Relaxed crystal structures

YbMg2Sb2 (P-3m1), relaxed in PBE:
{"group": "P-3m1", "cell": {"a": 4.681, "c": 7.454}, "sites": [["Yb", "1a", 0, 0, 0], ["Mg", "2d", "1/3", "2/3", 0.6338], ["Sb", "2d", "1/3", "2/3", 0.2404]]}

Mg4N2Te (Fd-3m), relaxed in PBE:
{"group": "Fd-3m", "origin": 2, "cell": {"a": 9.906}, "sites": [["Te", "8a", 0.125, 0.125, 0.125], ["N", "16d", 0.5, 0.5, 0.5], ["Mg", "32e", 0.278, 0.278, 0.278]]}

Mg4Sb2Te (Fd-3m), relaxed in PBE:
{"group": "Fd-3m", "origin": 2, "cell": {"a": 12.092}, "sites": [["Te", "8a", 0.125, 0.125, 0.125], ["Sb", "16d", 0.5, 0.5, 0.5], ["Mg", "32e", 0.2654, 0.2654, 0.2654]]}

Mg3SiTe (R3c), relaxed in PBE:
{"group": "R3c", "cell": {"a": 7.129, "c": 17.361}, "sites": [["Si", "6a", 0, 0, 0], ["Te", "6a", 0, 0, 0.2546], ["Mg", "18b", 0.0881, 0.3653, 0.0653]]}

LiMg2NTe (P4/mmm), relaxed in PBE:
{"group": "P4/mmm", "cell": {"a": 4.279, "c": 4.432}, "sites": [["N", "1a", 0, 0, 0], ["Li", "1b", 0, 0, 0.5], ["Mg", "2f", 0, 0.5, 0], ["Te", "1d", 0.5, 0.5, 0.5]]}

Mg6SiSb2Te (P-4m2), relaxed in PBE:
{"group": "P-4m2", "cell": {"a": 4.612, "c": 13.276}, "sites": [["Si", "1a", 0, 0, 0], ["Te", "1d", 0, 0, 0.5], ["Sb", "2f", 0.5, 0.5, 0.2483], ["Mg", "2g", 0, 0.5, 0.1144], ["Mg", "2g", 0, 0.5, 0.876], ["Mg", "2g", 0, 0.5, 0.3779]]}

Mg10Si2Sb2Te3 (C2), relaxed in PBE:
{"group": "C2", "cell": {"a": 14.365, "b": 6.534, "c": 10.53, "beta": 98.27}, "sites": [["Te", "2a", 0, 0, 0], ["Te", "4c", 0.2119, 0.5165, 0.1431], ["Sb", "4c", 0.4283, -0.0115, 0.2859], ["Si", "4c", 0.1449, -0.0234, 0.4396], ["Mg", "4c", 0.3609, 0.7576, 0.0678], ["Mg", "4c", 0.0685, 0.7797, 0.2241], ["Mg", "4c", 0.2756, 0.2348, 0.3541], ["Mg", "4c", 0.285, 0.7447, 0.3799], ["Mg", "2b", 0, 0.2191, 0.5], ["Mg", "2b", 0, 0.7471, 0.5]]}

Mg6SiSb2Te (P1), relaxed in PBE:
{"group": "P1", "cell": {"a": 7.962, "b": 8.101, "c": 10.449, "alpha": 105.79, "beta": 75.83, "gamma": 70.69}, "sites": [["Te", "1a", 0, 0, 0], ["Si", "1a", 0.3681, 0.1048, 0.2502], ["Si", "1a", 0.7406, 0.2523, 0.4879], ["Sb", "1a", 0.1308, 0.3613, 0.7347], ["Sb", "1a", 0.5051, 0.4909, -0.0236], ["Sb", "1a", 0.8832, 0.6149, 0.2428], ["Sb", "1a", 0.2476, 0.7254, 0.478], ["Te", "1a", 0.633, 0.866, 0.7457], ["Mg", "1a", -0.0013, 0.2496, 0.2668], ["Mg", "1a", 0.3826, 0.3482, 0.477], ["Mg", "1a", 0.7587, 0.4718, 0.7208], ["Mg", "1a", 0.5002, 0.7448, 0.2375], ["Mg", "1a", 0.0172, 0.74, 0.742], ["Mg", "1a", 0.3823, 0.8822, 0.0015], ["Mg", "1a", 0.7424, -0.003, 0.2508], ["Mg", "1a", 0.1117, 0.1017, 0.4856], ["Mg", "1a", 0.5217, 0.2256, 0.7173], ["Mg", "1a", 0.8822, 0.3694, -0.0117], ["Mg", "1a", 0.282, 0.4448, 0.2152], ["Mg", "1a", 0.6205, 0.6148, 0.4907]]}

Mg7Si2Te3 (Imm2), relaxed in PBE:
{"group": "Imm2", "cell": {"a": 4.49, "b": 23.273, "c": 6.507}, "sites": [["Te", "2a", 0, 0, 0], ["Te", "4d", 0, 0.4, -0.0011], ["Si", "4d", 0, 0.2048, -0.0362], ["Mg", "2b", 0, 0.5, 0.7531], ["Mg", "4d", 0, 0.1041, 0.7738], ["Mg", "4d", 0, 0.3028, 0.7126], ["Mg", "4d", 0, 0.2898, 0.236]]}

Mg6SiSb2Te (Cmmm), relaxed in PBE:
{"group": "Cmmm", "cell": {"a": 13.442, "b": 9.219, "c": 4.537}, "sites": [["Si", "2a", 0, 0, 0], ["Te", "2b", 0.5, 0, 0], ["Sb", "4f", 0.25, 0.25, 0.5], ["Mg", "4h", 0.1225, 0, 0.5], ["Mg", "8p", 0.1224, 0.2604, 0]]}

Mg10Ge2Sb2Te3 (C2), relaxed in PBE:
{"group": "C2", "cell": {"a": 14.428, "b": 6.554, "c": 10.536, "beta": 98.26}, "sites": [["Te", "2a", 0, 0, 0], ["Te", "4c", 0.212, 0.5164, 0.1421], ["Sb", "4c", 0.4279, -0.0114, 0.2855], ["Ge", "4c", 0.1443, -0.0219, 0.4377], ["Mg", "4c", 0.361, 0.7564, 0.0678], ["Mg", "4c", 0.068, 0.7762, 0.2224], ["Mg", "4c", 0.2762, 0.2358, 0.3528], ["Mg", "4c", 0.285, 0.7448, 0.3793], ["Mg", "2b", 0, 0.2215, 0.5], ["Mg", "2b", 0, 0.746, 0.5]]}

Mg6SiSb2Te (P21), relaxed in PBE:
{"group": "P2_1", "cell": {"a": 10.246, "b": 6.542, "c": 9.415, "beta": 115.63}, "sites": [["Te", "2a", 0.8836, 0, 0.5673], ["Sb", "2a", 0.6303, 0.4713, 0.6925], ["Sb", "2a", 0.3743, -0.0183, 0.8105], ["Si", "2a", 0.1234, 0.4597, 0.949], ["Mg", "2a", 0.8883, 0.2256, 0.8404], ["Mg", "2a", 0.6362, 0.7306, 0.9396], ["Mg", "2a", 0.8898, 0.718, 0.8096], ["Mg", "2a", 0.6407, 0.2164, 0.9543], ["Mg", "2a", 0.133, 0.2663, 0.6995], ["Mg", "2a", 0.3798, 0.7336, 0.5629]]}
